Relaxed point defects in MoSiAl3V (C2)

Each is one defect in a periodic cell, named by the atoms that it adds and removes. Nearby atoms may have rearranged, and its site needn't be the most stable one. Unless it was free, the lattice is the bulk crystal's, which may come from another functional.

One V vacancy (Al24Mo8Si8V7, net moment 2.9 μB), relaxed in r2SCAN:
47
Lattice="-4.8446 8.2293 0.0565 4.8446 8.2293 -0.0565 -4.7438 0 -8.7329" pbc="T T T"
Si -4.754 2.751 -8.729
Mo -2.352 4.143 -8.742
Mo -9.562 8.235 -8.652
Al -7.142 9.606 -8.69
Al -4.826 5.557 -8.635
V -1.136 6.128 -6.578
Al -3.521 7.499 -6.586
Al -1.136 8.85 -6.578
V -3.554 10.234 -6.552
Al -1.136 11.711 -6.578
Al -3.632 12.881 -6.611
V -3.562 2.005 -6.547
Al -3.484 4.652 -6.488
Al -5.98 8.626 -6.521
Al -5.98 11.537 -6.521
Al -3.594 15.728 -6.513
Al -2.29 13.786 -4.464
Si -2.38 2.724 -4.367
Si 0.061 6.823 -4.39
Mo -2.398 8.235 -4.391
Mo 2.455 8.257 -4.396
Al -4.818 9.606 -4.353
Al 0.038 9.612 -4.392
Si -2.361 10.98 -4.37
Mo 0.062 12.339 -4.366
Mo -4.764 12.372 -4.357
Al -2.369 5.523 -4.347
Si -4.801 6.829 -4.274
V -1.181 2.03 -2.183
Al -1.166 4.716 -2.179
V -3.608 6.147 -2.155
V 1.236 6.126 -2.211
Al -1.196 7.517 -2.205
Al -3.608 8.816 -2.155
Al 1.236 8.824 -2.211
V -1.191 10.259 -2.184
Al -3.608 11.61 -2.155
Al 1.236 11.649 -2.211
Al -1.205 12.945 -2.187
Al -1.175 15.746 -2.162
Mo -2.434 4.109 0
Si -2.415 6.829 -0.036
Si 2.412 6.823 -0.033
Mo 0.017 8.257 -0.027
Al 2.435 9.612 -0.031
Si 0.008 10.953 0
Al -0.003 13.753 -0.02

One Mo vacancy (Al24Mo7Si8V8), relaxed in r2SCAN:
47
Lattice="-4.8446 8.2293 0.0565 4.8446 8.2293 -0.0565 -4.7438 0 -8.7329" pbc="T T T"
Mo -2.305 4.391 -8.731
Si -2.435 7.032 -8.721
Al -7.136 9.923 -8.664
Al -3.621 15.998 -6.68
V -1.191 6.31 -6.551
Al -1.136 9.011 -6.643
V -3.558 10.432 -6.577
Al -1.178 11.791 -6.597
Al -3.618 13.174 -6.572
V -3.576 2.262 -6.52
Al -3.606 4.923 -6.531
V -6.036 6.357 -6.537
Al -3.605 7.726 -6.524
Al -6.041 9.023 -6.516
Al -6.015 11.808 -6.493
Mo -2.368 0.101 -4.367
Si -2.368 2.799 -4.367
Mo 0.073 4.253 -4.392
Al -2.368 5.617 -4.367
Si 0.088 6.953 -4.418
Mo -2.368 8.355 -4.367
Al 0.037 9.717 -4.413
Si -2.368 11.061 -4.367
Al -2.368 13.822 -4.367
Mo -4.81 4.252 -4.342
Si -4.824 6.952 -4.316
Al -4.772 9.717 -4.32
V -1.16 2.262 -2.213
Al -1.129 4.924 -2.203
V -3.545 6.31 -2.183
V 1.3 6.358 -2.197
Al -1.13 7.727 -2.21
Al 1.307 9.024 -2.217
V -1.178 10.433 -2.157
Al 1.28 11.808 -2.241
Al -1.118 13.175 -2.162
Al -3.599 9.01 -2.09
Al -3.558 11.792 -2.137
Al -1.113 15.998 -2.053
Al 2.402 9.926 -0.07
Si 0.004 3.057 -0.001
Mo -2.43 4.391 -0.003
Al 0.004 5.742 0
Si -2.3 7.032 -0.013
Mo 0.004 8.489 0
Si 0.004 11.244 0
Al 0.003 14.15 -0.001

One Al vacancy (Al23Mo8Si8V8, net moment 1 μB), relaxed in r2SCAN:
47
Lattice="-4.8446 8.2293 0.0565 4.8446 8.2293 -0.0565 -4.7438 0 -8.7329" pbc="T T T"
Mo -4.722 0.137 -8.711
Mo -7.153 4.184 -8.688
Si -7.152 6.901 -8.696
Al -2.272 9.659 -8.687
Al -4.729 13.84 -8.72
V -3.52 2.079 -6.577
Al -3.566 4.772 -6.557
V -1.136 6.263 -6.578
Al -3.517 7.593 -6.57
Al -1.136 11.569 -6.578
V -5.98 6.184 -6.521
Al -5.98 8.858 -6.521
V -3.596 10.308 -6.522
Al -5.98 11.708 -6.521
Al -3.55 13.001 -6.542
Al -3.598 15.822 -6.529
Al 0.001 9.659 -4.469
Mo -2.391 0.104 -4.363
Si -2.393 2.808 -4.365
Mo -4.808 4.184 -4.355
Mo 0.036 4.21 -4.393
Al -2.387 5.61 -4.379
Si 0.022 6.92 -4.373
Mo -2.394 8.366 -4.388
Si -2.384 11.016 -4.364
Al -2.391 13.814 -4.36
Si -4.808 6.901 -4.346
Al -4.831 9.706 -4.323
V -1.198 2.137 -2.178
Al -1.199 4.828 -2.182
V -3.608 6.251 -2.155
V 1.236 6.254 -2.211
Al -1.202 7.633 -2.189
Al -3.608 8.946 -2.155
Al 1.236 8.953 -2.211
V -1.174 10.366 -2.189
Al -3.608 11.742 -2.155
Al 1.236 11.742 -2.211
Al -1.173 13.057 -2.184
Al -1.17 15.863 -2.178
Si 2.451 6.92 -0.05
Si 0.012 2.787 -0.003
Mo 2.437 4.21 -0.03
Al 0.019 5.585 -0.007
Mo 0.019 8.333 -0.003
Al -2.385 9.706 0.013
Si 0.021 11.037 -0.001

One Si vacancy (Al24Mo8Si7V8, net moment 1.7 μB), relaxed in r2SCAN:
47
Lattice="-4.8446 8.2293 0.0565 4.8446 8.2293 -0.0565 -4.7438 0 -8.7329" pbc="T T T"
Mo -2.346 12.259 -8.76
Si -7.183 6.719 -8.701
Al -7.111 9.501 -8.675
Mo -4.721 16.36 -8.711
V -3.58 1.982 -6.621
Al -3.535 4.617 -6.587
V -1.129 6.077 -6.581
Al -1.124 8.779 -6.595
V -3.558 10.183 -6.57
Al -5.978 11.554 -6.594
Al -1.097 11.571 -6.606
Al -3.536 12.877 -6.582
V -5.961 6.08 -6.529
Al -3.533 7.422 -6.542
Al -5.933 8.768 -6.499
Al -3.537 15.692 -6.544
Si -2.377 2.68 -4.492
Mo -4.777 4.097 -4.35
Al -2.364 5.471 -4.361
Si 0.047 6.827 -4.4
Al 0.063 9.621 -4.441
Si -2.355 10.906 -4.434
Mo -4.795 12.366 -4.432
Al -2.379 13.702 -4.392
Mo -2.391 16.42 -4.395
Si -4.819 6.84 -4.333
Mo -2.406 8.243 -4.349
Al -4.89 9.666 -4.256
Al 1.113 8.703 -2.299
Al -3.538 11.608 -2.322
Al -1.193 4.388 -2.222
V -3.624 6.079 -2.16
V 1.228 6.064 -2.229
Al -1.229 7.361 -2.186
V -1.195 10.207 -2.215
Al 1.175 11.569 -2.219
Al -1.181 12.945 -2.224
Al -1.208 15.796 -2.189
Al -3.593 8.772 -2.106
Al 2.486 9.563 -0.156
V 0.075 2.562 -0.066
Mo -2.461 12.223 -0.063
Al -0.046 5.376 -0.036
Si 2.431 6.75 -0.035
Mo 0.038 8.143 -0.023
Si 0.027 10.834 -0.034
Al -0.017 13.628 -0.014
